Relaxed crystal structures

YTiNb (I4/mmm), relaxed in r2SCAN:
{"group": "I4/mmm", "cell": {"a": 3.503, "c": 23.367}, "sites": [["Y", "4e", 0, 0, 0.0811], ["Ti", "4e", 0, 0, 0.2183], ["Nb", "4e", 0, 0, 0.3357]]}

YTiNb (Pm), relaxed in r2SCAN:
{"group": "Pm", "cell": {"a": 4.912, "b": 4.743, "c": 75.264, "beta": 91.32}, "sites": [["Y", "1a", 0, 0, 0], ["Y", "1a", 0.0212, 0, 0.0735], ["Y", "1a", 0.0456, 0, 0.1456], ["Y", "1a", 0.0706, 0, 0.2177], ["Y", "1a", 0.0964, 0, 0.2899], ["Y", "1a", 0.1237, 0, 0.362], ["Y", "1a", 0.1453, 0, 0.4352], ["Y", "1a", 0.5063, 0, 0.038], ["Y", "1a", 0.5341, 0, 0.1096], ["Y", "1a", 0.5577, 0, 0.1817], ["Y", "1a", 0.5832, 0, 0.2538], ["Y", "1a", 0.6105, 0, 0.3259], ["Y", "1a", 0.6351, 0, 0.3978], ["Y", "1b", 0.0071, 0.5, 0.0379], ["Y", "1b", 0.0343, 0.5, 0.1096], ["Y", "1b", 0.0579, 0.5, 0.1817], ["Y", "1b", 0.0832, 0.5, 0.2538], ["Y", "1b", 0.1105, 0.5, 0.3259], ["Y", "1b", 0.1351, 0.5, 0.3978], ["Y", "1b", 0.4796, 0.5, 0.9999], ["Y", "1b", 0.5214, 0.5, 0.0735], ["Y", "1b", 0.5455, 0.5, 0.1456], ["Y", "1b", 0.5705, 0.5, 0.2177], ["Y", "1b", 0.5964, 0.5, 0.2899], ["Y", "1b", 0.6238, 0.5, 0.362], ["Y", "1b", 0.6455, 0.5, 0.4352], ["Ti", "1a", 0.0092, 0, 0.8361], ["Ti", "1a", 0.0238, 0, 0.8755], ["Ti", "1a", 0.0373, 0, 0.9149], ["Ti", "1a", 0.0539, 0, 0.9541], ["Ti", "1a", 0.4817, 0, 0.7774], ["Ti", "1a", 0.5012, 0, 0.8164], ["Ti", "1a", 0.5167, 0, 0.8558], ["Ti", "1a", 0.5305, 0, 0.8951], ["Ti", "1a", 0.5434, 0, 0.9344], ["Ti", "1a", 0.5477, 0, 0.9722], ["Ti", "1a", 0.6546, 0, 0.4641], ["Ti", "1a", 0.9579, 0, 0.7573], ["Ti", "1a", 0.9939, 0, 0.7968], ["Ti", "1b", 0.1552, 0.5, 0.4641], ["Ti", "1b", 0.3466, 0.5, 0.7968], ["Ti", "1b", 0.3553, 0.5, 0.7573], ["Ti", "1b", 0.3588, 0.5, 0.8361], ["Ti", "1b", 0.372, 0.5, 0.8755], ["Ti", "1b", 0.3864, 0.5, 0.9148], ["Ti", "1b", 0.3972, 0.5, 0.9541], ["Ti", "1b", 0.8453, 0.5, 0.7774], ["Ti", "1b", 0.8529, 0.5, 0.8164], ["Ti", "1b", 0.8651, 0.5, 0.8558], ["Ti", "1b", 0.8792, 0.5, 0.8952], ["Ti", "1b", 0.8942, 0.5, 0.9345], ["Ti", "1b", 0.9154, 0.5, 0.9723], ["Nb", "1a", 0.1624, 0, 0.4833], ["Nb", "1a", 0.1889, 0, 0.5255], ["Nb", "1a", 0.2351, 0, 0.5676], ["Nb", "1a", 0.2883, 0, 0.6099], ["Nb", "1a", 0.3405, 0, 0.6522], ["Nb", "1a", 0.38, 0, 0.6944], ["Nb", "1a", 0.4093, 0, 0.7363], ["Nb", "1a", 0.6732, 0, 0.5041], ["Nb", "1a", 0.7102, 0, 0.5465], ["Nb", "1a", 0.7614, 0, 0.5888], ["Nb", "1a", 0.8153, 0, 0.6309], ["Nb", "1a", 0.8634, 0, 0.6731], ["Nb", "1a", 0.8926, 0, 0.7157], ["Nb", "1b", 0.1732, 0.5, 0.5041], ["Nb", "1b", 0.2103, 0.5, 0.5465], ["Nb", "1b", 0.262, 0.5, 0.5888], ["Nb", "1b", 0.3148, 0.5, 0.6309], ["Nb", "1b", 0.3614, 0.5, 0.6731], ["Nb", "1b", 0.3905, 0.5, 0.7157], ["Nb", "1b", 0.6628, 0.5, 0.4833], ["Nb", "1b", 0.6895, 0.5, 0.5255], ["Nb", "1b", 0.7349, 0.5, 0.5676], ["Nb", "1b", 0.7882, 0.5, 0.6099], ["Nb", "1b", 0.8414, 0.5, 0.6522], ["Nb", "1b", 0.8783, 0.5, 0.6944], ["Nb", "1b", 0.8903, 0.5, 0.7363]]}

YTiNb (P21/m), relaxed in r2SCAN:
{"group": "P2_1/m", "cell": {"a": 5.286, "b": 4.788, "c": 43.171, "beta": 92.81}, "sites": [["Y", "2e", 0.012, 0.25, 0.0305], ["Y", "2e", 0.06, 0.25, 0.1471], ["Y", "2e", 0.4431, 0.25, 0.8523], ["Y", "2e", 0.4876, 0.25, 0.9696], ["Y", "2e", 0.5368, 0.25, 0.0893], ["Y", "2e", 0.5632, 0.25, 0.2106], ["Y", "2e", 0.9022, 0.25, 0.7911], ["Y", "2e", 0.9653, 0.25, 0.9104], ["Ti", "2e", 0.0236, 0.25, 0.2572], ["Ti", "2e", 0.0528, 0.25, 0.3226], ["Ti", "2e", 0.2725, 0.25, 0.6836], ["Ti", "2e", 0.311, 0.25, 0.745], ["Ti", "2e", 0.5242, 0.25, 0.288], ["Ti", "2e", 0.5846, 0.25, 0.3568], ["Ti", "2e", 0.7206, 0.25, 0.6504], ["Ti", "2e", 0.7877, 0.25, 0.7156], ["Nb", "2e", 0.1523, 0.25, 0.6224], ["Nb", "2e", 0.1401, 0.25, 0.3913], ["Nb", "2e", 0.2883, 0.25, 0.4585], ["Nb", "2e", 0.4267, 0.25, 0.5247], ["Nb", "2e", 0.5698, 0.25, 0.5898], ["Nb", "2e", 0.7159, 0.25, 0.4259], ["Nb", "2e", 0.8595, 0.25, 0.4919], ["Nb", "2e", 1.0012, 0.25, 0.5576]]}
